Relaxed structures: P63/mmc TlInS2(0001) on Pmc21 AlInN2(110) [wurtzite (10-10)]

8 cells of TlInS2(0001) on 3 of AlInN2(110), with [01-10] along [1-10]; the film is strained by +4.8% and −0.3% in the plane and −1.5% along its normal. The learned potential PET-MAD placed the film on the substrate, for up to three pairs of terminations. DFT then relaxed up to 6 Å on each side of the interface, with the rest of the substrate held and the rest of the film rigid, and the same atoms of each slab alone.

The interface (42 Al, 66 In, 84 N, 48 S and 24 Tl atoms), relaxed in r2SCAN+rVV10:
264
Lattice="0 6.6342 0 -16.1045 0 0 0 0 56" pbc="T T F"
N -11.58 0.825 7.107
N -6.212 0.825 7.107
N -0.844 0.825 7.107
In -13.321 4.369 7.146
N -11.281 4.432 7.122
In -7.952 4.369 7.146
N -5.913 4.432 7.122
In -2.584 4.369 7.146
N -0.544 4.432 7.122
Al -13.306 0.988 7.417
Al -7.938 0.988 7.417
Al -2.57 0.988 7.417
N -14.254 6.121 7.847
N -8.885 6.121 7.847
N -3.517 6.121 7.847
In -10.78 2.567 7.907
In -5.412 2.567 7.907
In -0.044 2.567 7.907
Al -10.778 6.021 7.917
Al -5.41 6.021 7.917
Al -0.042 6.021 7.917
N -13.984 2.564 8.082
N -8.616 2.564 8.082
N -3.248 2.564 8.082
N -11.238 6.08 9.841
N -5.87 6.08 9.841
N -0.501 6.08 9.841
In -13.414 5.978 9.908
In -8.046 5.978 9.908
In -2.678 5.978 9.908
N -11.537 2.471 9.967
N -6.168 2.471 9.967
N -0.8 2.471 9.967
Al -13.405 2.615 9.953
Al -8.036 2.615 9.953
Al -2.668 2.615 9.953
N -14.219 1.12 10.74
N -8.851 1.12 10.74
N -3.482 1.12 10.74
Al -10.738 1.007 10.82
Al -5.37 1.007 10.82
Al -0.002 1.007 10.82
In -10.759 4.237 10.841
In -5.39 4.237 10.841
In -0.022 4.237 10.841
N -13.941 4.17 10.912
N -8.573 4.17 10.912
N -3.205 4.17 10.912
In -13.416 0.996 12.716
In -8.048 0.996 12.716
In -2.68 0.996 12.716
N -11.235 1.065 12.677
N -5.867 1.065 12.677
N -0.499 1.065 12.677
N -11.533 4.103 12.836
N -6.164 4.103 12.836
N -0.796 4.103 12.836
Al -13.409 4.236 12.76
Al -8.041 4.236 12.76
Al -2.673 4.236 12.76
N -14.217 2.763 13.601
N -8.849 2.763 13.601
N -3.481 2.763 13.601
Al -16.093 2.63 13.676
Al -10.725 2.63 13.676
Al -5.357 2.63 13.676
In -16.101 5.87 13.721
In -10.732 5.87 13.721
In -5.364 5.87 13.721
N -13.919 5.801 13.76
N -8.551 5.801 13.76
N -3.183 5.801 13.76
N -11.235 2.695 15.532
N -5.867 2.695 15.532
N -0.499 2.695 15.532
In -13.416 2.626 15.572
In -8.048 2.626 15.572
In -2.68 2.626 15.572
Al -13.409 5.865 15.616
Al -8.041 5.865 15.616
Al -2.673 5.865 15.616
N -11.533 5.733 15.692
N -6.164 5.733 15.692
N -0.796 5.733 15.692
Al -16.093 4.26 16.532
Al -10.725 4.26 16.532
Al -5.357 4.26 16.532
N -14.217 4.392 16.457
N -8.849 4.392 16.457
N -3.481 4.392 16.457
N -13.919 0.796 16.616
N -8.551 0.796 16.616
N -3.183 0.796 16.616
In -16.101 0.865 16.577
In -10.732 0.865 16.577
In -5.364 0.865 16.577
In -13.416 4.255 18.428
N -11.235 4.324 18.388
In -8.048 4.255 18.428
N -5.867 4.324 18.388
In -2.68 4.255 18.428
N -0.499 4.324 18.388
N -11.533 0.728 18.547
N -6.164 0.728 18.547
N -0.796 0.728 18.547
Al -13.409 0.861 18.472
Al -8.041 0.861 18.472
Al -2.673 0.861 18.472
N -14.217 6.022 19.312
N -8.849 6.022 19.312
N -3.481 6.022 19.312
In -16.101 2.495 19.432
In -10.732 2.495 19.432
In -5.364 2.495 19.432
Al -16.093 5.889 19.388
Al -10.725 5.889 19.388
Al -5.357 5.889 19.388
N -13.919 2.426 19.472
N -8.551 2.426 19.472
N -3.183 2.426 19.472
N -11.252 5.965 21.23
N -5.891 5.954 21.231
N -0.516 5.958 21.233
Al -13.419 2.491 21.335
Al -8.059 2.483 21.328
Al -2.678 2.484 21.333
In -13.439 5.901 21.308
In -8.079 5.903 21.306
In -2.695 5.901 21.311
N -11.528 2.378 21.417
N -6.168 2.367 21.417
N -0.793 2.378 21.413
Al -16.09 0.877 22.208
Al -10.725 0.875 22.213
Al -5.356 0.867 22.197
N -14.22 1.029 22.185
N -8.852 1.03 22.198
N -3.489 1.03 22.2
In -5.355 4.151 22.236
N -8.571 4.047 22.282
N -3.188 4.045 22.305
N -13.918 4.055 22.314
In -16.093 4.161 22.273
In -10.753 4.172 22.273
N -11.272 0.915 24.07
N -5.941 0.909 24.067
N -0.539 0.922 24.058
In -13.45 0.924 24.236
Al -13.454 4.113 24.234
Al -8.116 4.112 24.155
Al -2.711 4.109 24.209
In -8.116 0.905 24.263
In -2.693 0.913 24.258
N -11.555 4.034 24.312
N -6.216 3.999 24.283
N -0.824 4.015 24.305
Al -15.981 2.506 24.741
Al -10.646 2.511 24.73
Al -5.264 2.493 24.697
N -8.601 5.66 25.043
N -3.242 5.679 25.034
In -5.298 5.755 25.042
N -14.25 2.674 25.057
N -8.902 2.688 25.056
N -3.533 2.673 25.063
N -13.955 5.692 25.069
In -16.043 5.774 25.157
In -10.677 5.789 25.211
Tl -8.134 3.959 27.334
Tl -12.598 5.833 27.355
Tl -4.079 3.904 27.514
Tl -0.476 6.184 27.841
S -14.32 5.111 29.201
S -12.281 1.658 29.363
S -10.25 4.916 29.433
S -8.267 1.649 29.524
S -0.277 1.656 29.463
S -2.139 4.968 29.495
S -4.237 1.683 29.57
S -6.219 4.941 29.637
In -10.292 0.527 30.762
In -14.24 0.597 30.761
In -12.174 3.806 30.828
In -6.323 0.536 30.86
In -2.262 0.57 30.919
In -8.309 3.822 30.945
In -0.299 3.844 30.991
In -4.41 3.772 31.101
S -14.325 2.816 32.154
S -12.337 6.026 32.195
S -0.155 6.084 32.244
S -10.332 2.681 32.334
S -2.236 2.758 32.367
S -8.321 6.019 32.351
S -4.184 6.035 32.353
S -6.311 2.649 32.45
Tl -12.313 1.653 34.544
Tl -8.287 1.653 34.544
Tl -4.261 1.653 34.544
Tl -0.235 1.653 34.544
Tl -14.326 4.97 34.544
Tl -10.3 4.97 34.544
Tl -6.274 4.97 34.544
Tl -2.248 4.97 34.544
S -14.326 2.726 36.785
S -10.3 2.726 36.785
S -6.274 2.726 36.785
S -2.248 2.726 36.785
S -12.313 6.043 36.785
S -8.287 6.043 36.785
S -4.261 6.043 36.785
S -0.235 6.043 36.785
In -14.326 0.525 38.203
In -10.3 0.525 38.203
In -6.274 0.525 38.203
In -2.248 0.525 38.203
In -12.313 3.842 38.203
In -8.287 3.842 38.203
In -4.261 3.842 38.203
In -0.235 3.842 38.203
S -12.313 1.64 39.619
S -8.287 1.64 39.619
S -4.261 1.64 39.619
S -0.235 1.64 39.619
S -14.326 4.957 39.619
S -10.3 4.957 39.619
S -6.274 4.957 39.619
S -2.248 4.957 39.619
Tl -14.327 2.713 41.864
Tl -10.301 2.713 41.864
Tl -6.275 2.713 41.864
Tl -2.248 2.713 41.864
Tl -12.314 6.031 41.864
Tl -8.288 6.031 41.864
Tl -4.262 6.031 41.864
Tl -0.235 6.031 41.864
S -12.316 1.627 44.102
S -8.29 1.627 44.102
S -4.264 1.627 44.102
S -0.237 1.627 44.102
S -14.33 4.985 44.111
S -10.304 4.985 44.111
S -6.277 4.985 44.111
S -2.251 4.985 44.111
In -14.328 0.551 45.505
In -10.302 0.551 45.505
In -6.275 0.551 45.505
In -2.249 0.551 45.505
In -12.317 3.819 45.533
In -8.29 3.819 45.533
In -4.264 3.819 45.533
In -0.238 3.819 45.533
S -14.332 2.739 46.91
S -10.306 2.739 46.91
S -6.28 2.739 46.91
S -2.254 2.739 46.91
S -12.318 6.02 46.953
S -8.292 6.02 46.953
S -4.266 6.02 46.953
S -0.24 6.02 46.953
Tl -14.325 4.947 48.882
Tl -10.299 4.947 48.882
Tl -6.272 4.947 48.882
Tl -2.246 4.947 48.882

The strained slab of P63/mmc TlInS2(0001) alone (24 In, 48 S and 24 Tl atoms), relaxed in r2SCAN+rVV10:
96
Lattice="0 6.6342 0 -16.1045 0 0 0 0 34.56" pbc="T T F"
Tl -8.351 3.92 6.643
Tl -4.196 3.919 6.644
Tl -12.284 6.072 6.662
Tl -0.262 6.069 6.662
S -14.325 4.997 8.54
S -10.346 4.969 8.548
S -2.201 4.967 8.548
S -12.313 1.635 8.582
S -0.233 1.635 8.581
S -8.3 1.713 8.587
S -4.245 1.713 8.586
S -6.273 4.915 8.56
In -6.272 0.544 9.848
In -10.319 0.555 9.936
In -2.226 0.554 9.936
In -14.326 0.55 9.97
In -12.312 3.838 9.987
In -0.234 3.837 9.986
In -8.261 3.794 10.132
In -4.282 3.794 10.131
S -8.276 6.063 11.339
S -4.268 6.062 11.34
S -10.314 2.729 11.431
S -2.231 2.728 11.432
S -14.325 2.752 11.393
S -12.308 6.034 11.402
S -0.238 6.033 11.403
S -6.272 2.678 11.473
Tl -12.311 1.654 13.641
Tl -8.285 1.654 13.641
Tl -4.259 1.654 13.641
Tl -0.232 1.654 13.641
Tl -14.324 4.971 13.641
Tl -10.298 4.971 13.641
Tl -6.272 4.971 13.641
Tl -2.246 4.971 13.641
S -14.324 2.728 15.882
S -10.298 2.728 15.882
S -6.272 2.728 15.882
S -2.245 2.728 15.882
S -12.311 6.045 15.882
S -8.285 6.045 15.882
S -4.258 6.045 15.882
S -0.232 6.045 15.882
In -14.324 0.527 17.3
In -10.298 0.527 17.3
In -6.272 0.527 17.3
In -2.246 0.527 17.3
In -12.311 3.844 17.3
In -8.285 3.844 17.3
In -4.259 3.844 17.3
In -0.233 3.844 17.3
S -12.311 1.641 18.716
S -8.285 1.641 18.716
S -4.259 1.641 18.716
S -0.233 1.641 18.716
S -14.324 4.959 18.716
S -10.298 4.959 18.716
S -6.272 4.959 18.716
S -2.246 4.959 18.716
Tl -14.325 2.715 20.961
Tl -10.299 2.715 20.961
Tl -6.272 2.715 20.961
Tl -2.246 2.715 20.961
Tl -12.312 6.032 20.961
Tl -8.286 6.032 20.961
Tl -4.259 6.032 20.961
Tl -0.233 6.032 20.961
S -12.314 1.628 23.199
S -8.287 1.628 23.199
S -4.261 1.628 23.199
S -0.235 1.628 23.199
S -14.328 4.987 23.208
S -10.301 4.987 23.208
S -6.275 4.987 23.208
S -2.249 4.987 23.208
In -14.325 0.553 24.602
In -10.299 0.553 24.602
In -6.273 0.553 24.602
In -2.247 0.553 24.602
In -12.314 3.82 24.63
In -8.288 3.82 24.63
In -4.262 3.82 24.63
In -0.236 3.82 24.63
S -14.33 2.74 26.007
S -10.304 2.74 26.007
S -6.277 2.74 26.007
S -2.251 2.74 26.007
S -12.316 6.021 26.049
S -8.29 6.021 26.049
S -4.264 6.021 26.049
S -0.237 6.021 26.049
Tl -14.323 4.949 27.979
Tl -10.296 4.949 27.979
Tl -6.27 4.949 27.979
Tl -2.244 4.949 27.979
